ScAlSn (Cmcm)

ScAlSn was modelled from ScAlSi (Cmcm; itself a constructed crystal) by replacing Si by Sn.

How was it computed?
r2SCAN: meta-GGA DFT (our DFT code), gave the structure
HSE06: hybrid DFT (our DFT code), relaxed for itself

Computing times, on virtual CPUs of a shared AMD EPYC server
Method | k-points | One run
r2SCAN (our DFT code) | 10×10×6 | 44 s on 1 CPU
r2SCAN-L (VASP) | 10×10×6 | not given
rSCAN (VASP) | 10×10×6 | not given
HSE06 (our DFT code) | 8×8×5 | 39 s on 4 CPUs
One run is the wall time to compute the 6-atom cell from scratch, at fixed geometry with those k-points, plus any analysis of its bands, orbitals and charges, which differs between methods.

The plasma energy is the unscreened one, from the bands' slopes on the Fermi surface, which was sampled on a fine grid of its own, and not on the k-mesh. It is not the plasmon's energy, which is shifted by transitions between bands. Among metals that have been measured, Drude fits to optical data mostly come within 10% of such values for simple and noble metals. They are up to about 40% lower for transition metals and their compounds, and lower still for strongly correlated ones. The mean over directions is a root mean square. The resistivity is only the part that phonons cause in a perfect, ordered crystal, by the Boltzmann equation with harmonic phonons and no thermal expansion. In tests, half of 74 compounds measured 1.1 to 2 times r2SCAN's value, or 1.2 to 2.1 times PBEsol's, in part from their defects. A quarter measured more, carbides often several times as much, and a few about a third less than was computed. The mean over directions is the inverse of the mean conductivity, and is near a polycrystal's value. HSE06 tends to make a metal's bands too wide and its moments too large, so a GGA is often nearer to measurement.

Where are the atoms?
The crystal is orthorhombic (Cmcm). Its primitive cell in extended XYZ format, in Å:
6
Lattice="2.0518 -5.3305 0 2.0518 5.3305 0 0 0 5.8103" pbc="T T T"
Al 0 0 0
Al 0 0 2.905
Sn 2.052 1.405 1.453
Sn 2.052 -1.405 4.358
Sc 2.052 -1.755 1.453
Sc 2.052 1.755 4.358

What does the calculation predict?
Property | r2SCAN | HSE06
Formation energy (eV/atom) | −0.438 | −0.450
Volume per atom (Å³) | 21.18 | 21.21
Resistivity from phonons at 300 K (mean over directions), in μΩ cm | 26.0 | n/a
Drude plasma energy (mean over directions), in eV | 4.05 | n/a

It has no band gap in r2SCAN, and the states at the Fermi level are mainly Sc d and Sn p. It has none in HSE06 either.

What is known of its stability?
At 0 K, r2SCAN finds no imaginary vibration in a supercell of 192 atoms.